Relaxed structures from a DFT study of these cases:
- tricarbonyl(1,3-cyclohexadiene)ruthenium adsorbed on amorphous Ta2O5 with 4.7 OH per nm²
- the reaction O-H* + Ru(chd)(CO)3 → O-Ru(CO)3(chd·H)* (Ru(chd)(CO)3 = tricarbonyl(1,3-cyclohexadiene)ruthenium) on amorphous Ta2O5 with 4.7 OH per nm²
- the reaction Ru(chd)(CO)3 → Ru(chd)(CO)2* + CO (Ru(chd)(CO)3 = tricarbonyl(1,3-cyclohexadiene)ruthenium) on amorphous Ta2O5 with 4.7 OH per nm²

They can include metastable forms and reference structures, such as a clean host or a free molecule. Learned potentials proposed many of the starting structures, and made any amorphous part.

A slab (C9H20O69RuTa24), relaxed in r2SCAN+rVV10 with the first 49 atoms held:
123
Lattice="11.1278 0 0 -0.443 11.4116 0 0 0 35" pbc="T T F"
H 3.724 9.519 6
H 2.882 7.387 6.176
O 2.842 9.295 6.318
O 2.924 6.495 6.567
H 0.595 9.244 6.573
H 1.854 0.684 7.546
O 0.745 9.534 7.479
H 6.773 5.905 7.679
O 9.882 7.999 7.74
O 7.698 6.181 7.752
O 4.599 10.292 7.785
O 2.536 0.328 8.125
O 4.84 5.154 8.054
Ta 2.679 9.712 8.248
Ta 3.183 6.081 8.387
O 7.596 0.341 8.471
O 9.711 10.951 8.577
H 5.228 4.592 8.747
O 1.61 5.16 8.701
O 10.525 2.332 8.774
O 10.202 5.142 8.752
Ta 9.133 6.652 8.841
O 3.209 7.957 8.753
Ta 5.841 0.005 9.033
O 1.934 2.64 8.963
Ta 10.502 9.309 9.037
O 4.866 1.625 9.154
Ta 9.224 1.087 9.33
Ta 0.372 3.85 9.551
O 7.918 2.576 9.663
O 1.227 9.526 9.707
Ta 3.028 1.444 9.814
O 8.508 8.423 9.819
O 3.427 10.754 9.916
O -0.254 7.551 10.128
O 3.652 5.792 10.381
O 8.093 5.994 10.474
O 5.946 4.169 10.618
O 5.814 10.594 10.649
Ta 7.89 4.029 10.814
O 9.86 3.814 10.904
O 9.649 0.663 11.041
O 5.704 8.032 10.97
O 10.435 9.963 11.014
O 1.763 1.004 11.234
O 3.557 2.826 11.165
O 1.224 3.877 11.188
Ta 7.494 7.897 11.373
O 2.809 8.551 11.393
Ta 4.327 4.617 11.556
Ta 0.8 8.413 11.556
Ta 4.367 9.524 11.588
Ta -0.205 11.397 12.22
O 1.255 6.761 12.419
O 7.704 9.403 12.471
O 3.798 11.201 12.516
O -0.04 2.023 12.568
O 8.006 3.478 12.574
Ta 1.955 2.717 12.708
O 10.21 8.072 12.724
O 0.992 9.974 12.721
O 2.905 4.604 12.93
O 5.358 5.544 12.882
Ta 10.022 3.576 12.978
O 9.941 5.414 12.994
O 7.678 6.827 13.006
O 4.821 8.991 13.351
O 3.583 2.314 13.679
O 9.705 11.102 13.69
O 1.656 0.873 13.766
O 0.783 3.909 13.842
Ta 1.713 5.801 14.039
Ta 3.509 0.403 14.085
Ta 9.629 7 14.096
Ta 8.2 10.153 14.176
Ta 6.464 5.952 14.343
O 6.692 11.285 14.252
O 2.986 7.165 14.371
O 9.372 3.184 14.755
O 0.133 6.604 14.918
O 8.653 8.48 14.964
O 2.92 10.085 14.958
Ta 4.026 8.543 15.085
O 6.295 4.269 15.207
O 8.307 5.699 15.162
O 5.567 7.18 15.333
O 4.832 0.817 15.492
O 2.421 5.097 15.749
Ta 8.023 3.777 15.909
Ta 6.545 0.339 16.082
H 2.155 4.229 16.069
O 5.417 9.696 16.126
O 8.032 10.774 16.163
O 7.363 2.038 16.29
H 4.405 3.356 16.749
O 3.201 8.097 16.874
H 5.747 9.273 16.928
H 8.388 10.314 16.928
H 3.094 8.831 17.489
O 8.704 4.31 17.564
H 5.72 5.174 17.708
C 4.733 3.31 17.782
H 9.208 5.104 17.807
C 0.499 6.661 17.787
Ru 2.364 6.376 17.984
O 10.476 6.711 17.984
O 6.013 11.388 17.964
H 3.915 1.301 18.105
C 5.475 4.3 18.304
H 6.192 0.667 18.592
C 4.38 2.153 18.591
C 1.895 4.884 18.923
C 3.576 6.755 19.376
O 1.608 3.929 19.505
H 7 3.725 19.654
C 6.008 4.201 19.702
C 4.56 2.162 19.922
H 6.17 5.193 20.126
O 4.129 7.04 20.355
H 4.227 1.324 20.527
C 5.081 3.389 20.606
H 4.212 3.999 20.894
H 5.59 3.135 21.538
